Relaxed structures: P6222 NbGe2(10-10) on P63/mmc Mg(10-10)

4 cells of NbGe2(10-10) on 8 of Mg(10-10), with [1-213] along [2-42-3]; the film is strained by +0.9% and −2.8% in the plane and +0.7% along its normal. The learned potential PET-MAD placed the film on the substrate, for up to three pairs of terminations. DFT then relaxed up to 6 Å on each side of the interface, with the rest of the substrate held and the rest of the film rigid, and the same atoms of each slab alone.

The interface (72 Ge, 80 Mg and 36 Nb atoms), relaxed in r2SCAN+rVV10:
188
Lattice="6.2835 5.2365 0 -12.567 10.473 0 0 0 38.4" pbc="T T F"
Mg -3.146 3.925 6.543
Mg -0.004 3.925 6.543
Mg 3.138 3.925 6.543
Mg -9.429 9.161 6.543
Mg -6.287 9.161 6.543
Mg -3.146 9.161 6.543
Mg -0.004 9.161 6.543
Mg -6.288 14.398 6.543
Mg 1.567 1.307 7.306
Mg -4.717 6.543 7.306
Mg -1.575 6.543 7.306
Mg 1.567 6.543 7.306
Mg 4.709 6.543 7.306
Mg -7.858 11.78 7.306
Mg -4.717 11.78 7.306
Mg -1.575 11.78 7.306
Mg -1.574 3.926 9.233
Mg 1.568 3.926 9.233
Mg 4.71 3.926 9.233
Mg -7.857 9.163 9.233
Mg -4.716 9.163 9.233
Mg -1.574 9.163 9.233
Mg 1.568 9.163 9.233
Mg -4.716 14.399 9.233
Mg -0.002 1.31 10.085
Mg -6.285 6.546 10.085
Mg -3.144 6.546 10.085
Mg -0.002 6.546 10.085
Mg 3.14 6.546 10.085
Mg -9.427 11.783 10.085
Mg -6.285 11.783 10.085
Mg -3.144 11.783 10.085
Mg -3.142 3.927 11.939
Mg 0 3.927 11.939
Mg 3.142 3.927 11.939
Mg -9.425 9.164 11.939
Mg -6.284 9.164 11.939
Mg -3.142 9.164 11.939
Mg 0 9.164 11.939
Mg -6.284 14.4 11.939
Mg -1.571 1.309 12.846
Mg 1.571 1.309 12.846
Mg -7.854 6.546 12.846
Mg -4.713 6.546 12.846
Mg -1.571 6.546 12.846
Mg 1.571 6.546 12.846
Mg -7.854 11.782 12.846
Mg -4.713 11.782 12.846
Mg -4.635 9.21 14.416
Mg -7.925 14.335 14.577
Mg -1.546 9.106 14.657
Mg -4.734 14.351 14.658
Mg -1.553 4.006 14.801
Mg -7.746 9.186 14.792
Mg 1.559 9.159 14.863
Mg 1.559 3.934 15.336
Mg -0.009 1.247 15.366
Mg -6.321 6.54 15.448
Mg -3.117 6.597 15.53
Mg -9.433 11.657 15.531
Mg 3.13 6.621 15.629
Mg -3.067 11.67 15.628
Mg -6.235 11.955 15.982
Mg -0.052 6.644 16.346
Mg -5.387 8.886 17.044
Mg 4.732 4.77 17.33
Mg -9.583 9.021 17.307
Mg -0.373 9.486 17.414
Mg -0.885 2.981 17.678
Mg -4.725 6.168 17.907
Mg 2.284 8.189 18.182
Mg -2.729 8.28 18.156
Mg -11.576 11.291 18.186
Mg -8.907 12.687 18.248
Mg 1.872 5.096 18.4
Mg -3.837 11.017 18.425
Mg -7.169 10.446 18.532
Mg -2.004 5.549 18.626
Mg -7.373 7.26 18.64
Mg -5.714 13.54 18.874
Nb 4.42 6.181 19.901
Nb -0.233 7.527 19.87
Nb -5.056 8.743 20.007
Nb -9.725 10.13 20.044
Ge -0.689 10.046 20.241
Ge -2.264 3.438 20.363
Ge 0.122 4.96 20.436
Ge -3.088 12.818 20.439
Ge -7.822 14.152 20.44
Ge 2.173 2.14 20.49
Ge -4.418 6.257 20.517
Ge -5.561 11.284 20.541
Ge 2.067 6.804 20.966
Ge -2.609 8.13 21.003
Ge -7.416 9.367 21.128
Ge -12.145 10.703 21.059
Nb -0.168 2.754 21.945
Nb 2.616 4.312 21.943
Nb -2.064 5.597 21.918
Nb -6.737 6.893 21.895
Nb 1.393 9.282 21.922
Nb -3.337 10.594 21.91
Nb -8.069 11.916 21.878
Nb -5.206 13.482 21.973
Ge 4.367 6.154 22.712
Ge -0.33 7.441 22.683
Ge -5.027 8.747 22.754
Ge -9.768 10.08 22.773
Ge -2.525 3.394 23.32
Ge 0.278 4.971 23.337
Ge -0.942 9.922 23.289
Ge -2.861 12.81 23.329
Ge -7.592 14.129 23.325
Ge 2.196 2.088 23.359
Ge -4.428 6.266 23.351
Ge -5.65 11.239 23.358
Nb 2.025 6.799 24.097
Nb -2.678 8.107 24.096
Nb -7.401 9.412 24.101
Nb -12.122 10.723 24.1
Ge -6.748 6.883 24.745
Ge -0.216 2.774 24.759
Ge 2.675 4.278 24.763
Ge -2.03 5.58 24.753
Ge 1.358 9.315 24.751
Ge -3.337 10.621 24.756
Ge -8.061 11.934 24.758
Ge -5.181 13.441 24.768
Ge 4.381 6.14 25.476
Ge -0.331 7.449 25.476
Ge -5.044 8.758 25.476
Ge -9.756 10.067 25.476
Nb 2.167 2.108 26.216
Nb -2.546 3.417 26.216
Nb 0.308 4.935 26.214
Nb -4.404 6.244 26.214
Nb -0.975 9.963 26.216
Nb -5.688 11.272 26.216
Nb -2.834 12.79 26.214
Nb -7.546 14.099 26.214
Ge 2.024 6.79 27.019
Ge -2.689 8.1 27.019
Ge -7.402 9.409 27.019
Ge -12.114 10.718 27.019
Ge -0.157 2.745 27.676
Ge 2.64 4.292 27.67
Ge -2.073 5.601 27.67
Ge -6.785 6.911 27.67
Ge 1.414 9.291 27.676
Ge -3.298 10.6 27.676
Ge -8.011 11.909 27.676
Ge -5.215 13.456 27.67
Nb 4.378 6.14 28.342
Nb -0.334 7.449 28.342
Nb -5.047 8.758 28.342
Nb -9.76 10.067 28.342
Ge 2.148 2.09 29.102
Ge -2.564 3.399 29.102
Ge 0.338 4.953 29.106
Ge -4.374 6.262 29.106
Ge -0.994 9.944 29.102
Ge -5.706 11.253 29.102
Ge -2.803 12.808 29.106
Ge -7.516 14.117 29.106
Ge 2.031 6.793 29.995
Ge -2.681 8.102 29.995
Ge -7.394 9.411 29.995
Ge -12.107 10.72 29.995
Nb -0.23 2.761 30.485
Nb 2.712 4.28 30.481
Nb -2.001 5.589 30.481
Nb -6.714 6.898 30.481
Nb 1.341 9.307 30.485
Nb -3.372 10.616 30.485
Nb -8.085 11.925 30.485
Nb -5.143 13.444 30.481
Ge 4.385 6.137 31.288
Ge -0.328 7.446 31.288
Ge -5.041 8.755 31.288
Ge -9.753 10.065 31.288
Ge 1.952 2.042 31.898
Ge -2.761 3.351 31.898
Ge 0.541 5.001 31.904
Ge -4.171 6.311 31.904
Ge -8.884 7.62 31.904
Ge -1.19 9.896 31.898
Ge -5.903 11.206 31.898
Ge -7.313 14.165 31.904

The strained slab of P6222 NbGe2(10-10) alone (72 Ge and 36 Nb atoms), relaxed in r2SCAN+rVV10:
108
Lattice="6.2835 5.2365 0 -12.567 10.473 0 0 0 25.6" pbc="T T F"
Nb 4.378 6.133 6.89
Nb -0.335 7.442 6.89
Nb -5.048 8.751 6.89
Nb -9.76 10.06 6.89
Ge 2.404 2.135 7.092
Ge -2.309 3.444 7.092
Ge 0.074 4.895 7.094
Ge -4.638 6.204 7.094
Ge -0.738 9.99 7.092
Ge -5.451 11.299 7.092
Ge -3.067 12.75 7.094
Ge -7.78 14.059 7.094
Ge 2.022 6.789 7.93
Ge -2.691 8.098 7.93
Ge -7.403 9.407 7.93
Ge -12.116 10.716 7.93
Nb -0.158 2.734 8.706
Nb 2.633 4.297 8.704
Nb -2.079 5.606 8.704
Nb -6.792 6.915 8.704
Nb 1.412 9.28 8.706
Nb -3.3 10.589 8.706
Nb -8.013 11.898 8.706
Nb -5.221 13.461 8.704
Ge 4.379 6.134 9.552
Ge -0.334 7.443 9.552
Ge -5.046 8.752 9.552
Ge -9.759 10.061 9.552
Ge 2.204 2.07 10.087
Ge -2.509 3.379 10.087
Ge 0.272 4.962 10.088
Ge -4.441 6.271 10.088
Ge -0.938 9.925 10.087
Ge -5.651 11.234 10.087
Ge -2.87 12.817 10.088
Ge -7.583 14.126 10.088
Nb 2.023 6.789 10.887
Nb -2.69 8.098 10.887
Nb -7.402 9.408 10.887
Nb -12.115 10.717 10.887
Ge 2.671 4.259 11.549
Ge -2.042 5.568 11.549
Ge -6.755 6.877 11.549
Ge -5.184 13.423 11.549
Ge -0.195 2.774 11.55
Ge 1.376 9.319 11.55
Ge -3.337 10.628 11.55
Ge -8.05 11.938 11.55
Ge 4.381 6.135 12.276
Ge -0.332 7.444 12.276
Ge -5.044 8.753 12.276
Ge -9.757 10.062 12.276
Nb 2.166 2.103 13.017
Nb -2.547 3.413 13.017
Nb 0.308 4.93 13.015
Nb -4.405 6.239 13.015
Nb -0.976 9.958 13.017
Nb -5.689 11.267 13.017
Nb -2.834 12.785 13.015
Nb -7.547 14.094 13.015
Ge 2.023 6.786 13.82
Ge -2.69 8.095 13.82
Ge -7.402 9.404 13.82
Ge -12.115 10.713 13.82
Ge -0.157 2.741 14.477
Ge 2.639 4.288 14.47
Ge -2.073 5.597 14.47
Ge -6.786 6.906 14.47
Ge 1.414 9.286 14.477
Ge -3.299 10.595 14.477
Ge -8.012 11.905 14.477
Ge -5.215 13.452 14.47
Nb 4.378 6.135 15.143
Nb -0.335 7.444 15.143
Nb -5.048 8.753 15.143
Nb -9.76 10.062 15.143
Ge 2.148 2.085 15.903
Ge -2.565 3.394 15.903
Ge 0.338 4.948 15.906
Ge -4.375 6.257 15.906
Ge -0.994 9.94 15.903
Ge -5.707 11.249 15.903
Ge -2.804 12.803 15.906
Ge -7.517 14.112 15.906
Ge 2.031 6.788 16.795
Ge -2.682 8.097 16.795
Ge -7.394 9.406 16.795
Ge -12.107 10.716 16.795
Nb -0.231 2.757 17.285
Nb 2.711 4.275 17.282
Nb -2.002 5.584 17.282
Nb -6.714 6.893 17.282
Nb 1.34 9.302 17.285
Nb -3.372 10.611 17.285
Nb -8.085 11.921 17.285
Nb -5.143 13.439 17.282
Ge 4.384 6.133 18.088
Ge -0.329 7.442 18.088
Ge -5.041 8.751 18.088
Ge -9.754 10.06 18.088
Ge 1.951 2.037 18.698
Ge -2.762 3.346 18.698
Ge 0.541 4.997 18.705
Ge -4.172 6.306 18.705
Ge -8.884 7.615 18.705
Ge -1.191 9.892 18.698
Ge -5.903 11.201 18.698
Ge -7.314 14.161 18.705

The interface (72 Ge, 80 Mg and 36 Nb atoms), relaxed in r2SCAN+rVV10:
188
Lattice="6.2835 5.2365 0 -12.567 10.473 0 0 0 38.4" pbc="T T F"
Mg -3.146 3.925 6.523
Mg -0.004 3.925 6.523
Mg 3.138 3.925 6.523
Mg -9.429 9.161 6.523
Mg -6.287 9.161 6.523
Mg -3.146 9.161 6.523
Mg -0.004 9.161 6.523
Mg -6.288 14.398 6.523
Mg 1.567 1.307 7.286
Mg -4.717 6.543 7.286
Mg -1.575 6.543 7.286
Mg 1.567 6.543 7.286
Mg 4.709 6.543 7.286
Mg -7.858 11.78 7.286
Mg -4.717 11.78 7.286
Mg -1.575 11.78 7.286
Mg -1.574 3.926 9.213
Mg 1.568 3.926 9.213
Mg 4.71 3.926 9.213
Mg -7.857 9.163 9.213
Mg -4.716 9.163 9.213
Mg -1.574 9.163 9.213
Mg 1.568 9.163 9.213
Mg -4.716 14.399 9.213
Mg -0.002 1.31 10.065
Mg -6.285 6.546 10.065
Mg -3.144 6.546 10.065
Mg -0.002 6.546 10.065
Mg 3.14 6.546 10.065
Mg -9.427 11.783 10.065
Mg -6.285 11.783 10.065
Mg -3.144 11.783 10.065
Mg -3.142 3.927 11.919
Mg 0 3.927 11.919
Mg 3.142 3.927 11.919
Mg -9.425 9.164 11.919
Mg -6.284 9.164 11.919
Mg -3.142 9.164 11.919
Mg 0 9.164 11.919
Mg -6.284 14.4 11.919
Mg -1.571 1.309 12.826
Mg 1.571 1.309 12.826
Mg -7.854 6.546 12.826
Mg -4.713 6.546 12.826
Mg -1.571 6.546 12.826
Mg 1.571 6.546 12.826
Mg -7.854 11.782 12.826
Mg -4.713 11.782 12.826
Mg 1.492 3.95 14.415
Mg -4.736 9.144 14.514
Mg 1.505 9.091 14.627
Mg -10.946 9.191 14.633
Mg -7.812 9.158 14.706
Mg -1.628 3.941 14.778
Mg -1.623 9.045 14.819
Mg 4.726 3.985 15.036
Mg -6.146 6.407 15.386
Mg 3.087 6.562 15.496
Mg -9.498 11.952 15.478
Mg 0.021 1.425 15.639
Mg -3.072 11.81 15.626
Mg -3.135 6.415 15.732
Mg -6.263 11.715 15.684
Mg 0.081 6.451 15.946
Mg 2.021 4.121 17.146
Mg -3.786 9.124 17.231
Mg -9.081 9.828 17.437
Mg -5.741 14.231 17.416
Mg -3.933 3.476 17.509
Mg -7.125 7.777 17.647
Mg -0.751 9.928 17.728
Mg -0.927 3.944 18.033
Mg 4.478 5.853 18.006
Mg -8.319 13.021 18.202
Mg 1.419 1.204 18.438
Mg -1.67 7.165 18.378
Mg -6.182 10.416 18.545
Mg -3.694 12.248 18.533
Mg -4.666 6.435 18.581
Mg 1.337 6.157 19.323
Ge 0.805 8.758 19.783
Ge 1.916 3.553 19.854
Ge -2.83 4.939 19.879
Ge -3.725 9.735 19.88
Ge -1.349 11.574 19.929
Ge -6.078 12.88 19.907
Ge -0.65 1.968 20.002
Ge -8.508 10.983 19.976
Ge -5.725 8.082 20.683
Ge -10.428 9.346 20.66
Ge 3.756 5.415 20.781
Ge -1.004 6.721 20.919
Nb -3.188 2.727 21.435
Nb 1.559 1.409 21.504
Nb -0.361 4.203 21.462
Nb -5.085 5.535 21.505
Nb -1.581 9.278 21.455
Nb -6.289 10.587 21.532
Nb -3.54 12.057 21.516
Nb -8.234 13.349 21.479
Ge -3.355 7.411 22.245
Ge -8.06 8.699 22.225
Ge -6.472 15.236 22.221
Ge 1.387 6.081 22.294
Ge -0.809 2.01 22.881
Ge 1.988 3.606 22.884
Ge -2.738 4.913 22.87
Ge -7.441 6.224 22.878
Ge 0.763 8.559 22.867
Ge -3.952 9.859 22.887
Ge -8.663 11.168 22.896
Ge -5.869 12.786 22.895
Nb 3.73 5.427 23.688
Nb -0.982 6.736 23.702
Nb -5.697 8.043 23.684
Nb -10.406 9.355 23.695
Ge 1.5 1.397 24.317
Ge -3.207 2.713 24.299
Ge -0.331 4.214 24.304
Ge -5.041 5.527 24.313
Ge -1.635 9.26 24.302
Ge -6.35 10.561 24.317
Ge -3.464 12.072 24.315
Ge -8.184 13.379 24.308
Ge -3.338 7.391 25.03
Ge -8.05 8.699 25.03
Ge -6.483 15.243 25.032
Ge 1.377 6.082 25.051
Nb -0.838 2.049 25.777
Nb 2.016 3.566 25.775
Nb -2.697 4.875 25.775
Nb -7.409 6.185 25.775
Nb 0.732 8.594 25.777
Nb -3.98 9.903 25.777
Nb -8.693 11.213 25.777
Nb -5.838 12.73 25.775
Ge 3.731 5.425 26.544
Ge -0.982 6.734 26.544
Ge -5.695 8.043 26.544
Ge -10.407 9.352 26.544
Ge 1.55 1.395 27.236
Ge -3.163 2.704 27.236
Ge -0.369 4.218 27.231
Ge -5.082 5.527 27.231
Ge -1.592 9.25 27.236
Ge -6.304 10.559 27.236
Ge -3.511 12.073 27.231
Ge -8.224 13.382 27.231
Nb 1.374 6.08 27.933
Nb -3.339 7.389 27.933
Nb -8.052 8.698 27.933
Nb -6.481 15.244 27.933
Ge -0.834 2.025 28.708
Ge 2.017 3.588 28.703
Ge -2.696 4.897 28.703
Ge -7.409 6.207 28.703
Ge 0.737 8.571 28.708
Ge -3.975 9.88 28.708
Ge -8.688 11.189 28.708
Ge -5.838 12.752 28.703
Ge 3.733 5.426 29.284
Ge -0.98 6.735 29.284
Ge -5.692 8.044 29.284
Ge -10.405 9.353 29.284
Nb 1.522 1.372 30.05
Nb -3.19 2.681 30.05
Nb -0.341 4.249 30.047
Nb -5.053 5.558 30.047
Nb -1.619 9.226 30.05
Nb -6.332 10.535 30.05
Nb -3.482 12.104 30.047
Nb -8.195 13.413 30.047
Ge 1.381 6.076 30.997
Ge -3.332 7.385 30.997
Ge -8.044 8.694 30.997
Ge -6.473 15.24 30.997
Ge -0.969 2.244 31.686
Ge 2.163 3.36 31.691
Ge -2.549 4.67 31.691
Ge 0.602 8.789 31.686
Ge -4.111 10.098 31.686
Ge -0.978 11.215 31.691
Ge -8.823 11.408 31.686
Ge -5.691 12.524 31.691
Nb 3.736 5.42 31.935
Nb -0.977 6.729 31.935
Nb -5.69 8.038 31.935
Nb -10.402 9.347 31.935

The strained slab of P6222 NbGe2(10-10) alone (72 Ge and 36 Nb atoms), relaxed in r2SCAN+rVV10:
108
Lattice="6.2835 5.2365 0 -12.567 10.473 0 0 0 25.6" pbc="T T F"
Ge -0.643 1.892 6.862
Ge 1.818 3.699 6.862
Ge -2.894 5.008 6.862
Ge 0.928 8.438 6.863
Ge -3.785 9.747 6.862
Ge -8.498 11.056 6.862
Ge -1.324 11.553 6.862
Ge -6.036 12.862 6.862
Ge 3.73 5.414 7.538
Ge -0.983 6.723 7.539
Ge -5.696 8.032 7.538
Ge -10.408 9.341 7.538
Nb 1.607 1.366 8.301
Nb -3.106 2.675 8.301
Nb -0.433 4.225 8.3
Nb -5.145 5.534 8.3
Nb -1.535 9.221 8.301
Nb -6.247 10.53 8.301
Nb -3.575 12.079 8.3
Nb -8.287 13.388 8.3
Ge 1.373 6.068 8.954
Ge -3.34 7.377 8.953
Ge -8.052 8.686 8.953
Ge -6.481 15.232 8.953
Ge -0.803 1.98 9.665
Ge 1.977 3.609 9.665
Ge -2.736 4.918 9.665
Ge -7.449 6.228 9.665
Ge 0.768 8.525 9.665
Ge -3.945 9.834 9.665
Ge -8.657 11.143 9.665
Ge -5.877 12.773 9.665
Nb 3.728 5.413 10.495
Nb -0.984 6.722 10.495
Nb -5.697 8.031 10.495
Nb -10.409 9.34 10.495
Ge 1.506 1.382 11.111
Ge -3.206 2.691 11.111
Ge -0.335 4.206 11.11
Ge -5.047 5.515 11.11
Ge -1.635 9.237 11.111
Ge -6.348 10.546 11.111
Ge -3.476 12.061 11.11
Ge -8.189 13.37 11.11
Ge 1.372 6.068 11.833
Ge -3.341 7.377 11.833
Ge -8.054 8.686 11.833
Ge -6.483 15.232 11.833
Nb -0.842 2.036 12.583
Nb 2.013 3.554 12.581
Nb -2.7 4.863 12.581
Nb 0.729 8.582 12.583
Nb -3.984 9.891 12.583
Nb -8.696 11.2 12.583
Nb -1.129 11.408 12.581
Nb -5.842 12.717 12.581
Ge 3.727 5.412 13.35
Ge -0.985 6.721 13.35
Ge -5.698 8.03 13.35
Ge -10.411 9.34 13.35
Ge 1.547 1.382 14.042
Ge -3.166 2.692 14.042
Ge -0.373 4.205 14.037
Ge -5.086 5.514 14.037
Ge -1.595 9.237 14.042
Ge -6.308 10.546 14.042
Ge -3.515 12.06 14.037
Ge -8.227 13.369 14.037
Nb 1.37 6.067 14.74
Nb -3.342 7.376 14.74
Nb -8.055 8.685 14.74
Nb -6.484 15.231 14.74
Ge -0.837 2.012 15.514
Ge 2.013 3.575 15.51
Ge -2.7 4.885 15.51
Ge -7.412 6.194 15.51
Ge 0.734 8.558 15.514
Ge -3.979 9.867 15.514
Ge -8.691 11.176 15.514
Ge -5.841 12.739 15.51
Ge 3.73 5.413 16.09
Ge -0.983 6.722 16.09
Ge -5.696 8.031 16.09
Ge -10.408 9.341 16.09
Nb 1.519 1.359 16.856
Nb -3.194 2.668 16.856
Nb -0.344 4.236 16.853
Nb -5.057 5.545 16.853
Nb -1.623 9.213 16.856
Nb -6.336 10.523 16.856
Nb -3.486 12.091 16.853
Nb -8.198 13.4 16.853
Ge 1.377 6.063 17.803
Ge -3.335 7.372 17.803
Ge -8.048 8.681 17.803
Ge -6.477 15.227 17.803
Ge -0.972 2.231 18.492
Ge 2.16 3.348 18.497
Ge -2.553 4.657 18.497
Ge 0.599 8.776 18.492
Ge -4.114 10.085 18.492
Ge -0.982 11.202 18.497
Ge -8.827 11.395 18.492
Ge -5.694 12.511 18.497
Nb 3.732 5.407 18.742
Nb -0.98 6.716 18.742
Nb -5.693 8.025 18.742
Nb -10.406 9.334 18.742
